Relaxed point defects in SnC2O6 (P21/c)

Each is one defect in a periodic cell, named by the atoms that it adds and removes. Nearby atoms may have rearranged, and its site needn't be the most stable one. Unless it was free, the lattice is the bulk crystal's, which may come from another functional.

One interstitial He atom (C16HeO48Sn8), relaxed in r2SCAN with the lattice free:
73
Lattice="0.165 -5.5782 -7.9265 -0.1536 -5.567 7.9191 -9.4149 5.5825 0.0216" pbc="T T T"
C -6.87 -1.48 -6.675
O -8.147 -1.377 -6.7
O -0.497 -4.73 -6.226
O -6.277 -1.862 -5.609
C 0.09 -4.264 -5.188
C -4.627 -4.233 -5.154
O -3.355 -4.087 -5.156
O -5.311 -3.987 -4.095
O -0.61 -4.007 -4.141
Sn -2.262 -2.799 -3.97
Sn -6.964 -2.782 -3.908
O -3.916 -1.594 -3.783
O -8.617 -1.575 -3.738
O -1.18 -1.518 -2.766
O -1.17 -7.071 -2.718
O -5.872 -1.494 -2.723
C -9.317 -1.319 -2.69
C -4.6 -1.348 -2.725
O -2.949 -3.719 -2.269
O -7.629 1.853 -2.253
O -7.656 -3.711 -2.209
O -4.018 -6.502 -1.679
O -8.73 -0.855 -1.652
O -4.002 -0.916 -1.681
O -5.773 -4.286 -1.181
C -7.048 -4.177 -1.185
O -1.079 -4.205 -1.178
C -2.356 -4.101 -1.203
O -5.76 1.311 -1.179
C -7.029 1.466 -1.193
O -3.055 -4.341 -0.153
O -7.724 -4.495 -0.143
O -3.018 1.159 -0.128
O -7.722 1.266 -0.128
Sn -4.69 -5.574 0.02
He -9.404 -2.786 0.043
Sn -4.695 -0.002 0.024
Sn -9.396 0.102 0.042
Sn -9.41 5.476 0.027
O -6.326 -6.806 0.194
O -1.658 -6.651 0.184
O -1.669 -1.271 0.177
O -6.372 -1.163 0.176
C -2.333 -6.97 1.226
O -3.608 -6.861 1.223
C -2.361 -1.47 1.241
O -3.63 -1.314 1.227
C -7.045 -1.373 1.253
O -8.297 -1.132 1.297
O -5.363 -4.645 1.72
O -0.674 -4.568 1.719
O -5.389 0.912 1.729
O -1.725 -7.436 2.25
O -6.443 -1.864 2.268
O -1.762 -1.857 2.301
C -4.767 -4.225 2.77
C -0.07 -4.188 2.779
O -8.211 -4.079 2.76
O -3.496 -4.09 2.791
O -8.212 1.514 2.815
O -5.464 -3.976 3.821
O -0.755 -3.963 3.841
Sn -7.122 -2.785 3.966
Sn -2.423 -2.786 4.001
O -8.79 -1.608 4.127
O -4.081 -1.595 4.147
O -6.049 -1.482 5.176
C -9.475 -1.383 5.189
C -4.778 -1.345 5.197
O -3.101 -3.707 5.699
O -8.871 -1.004 6.249
O -1.248 -4.44 6.669
C -2.499 -4.199 6.714
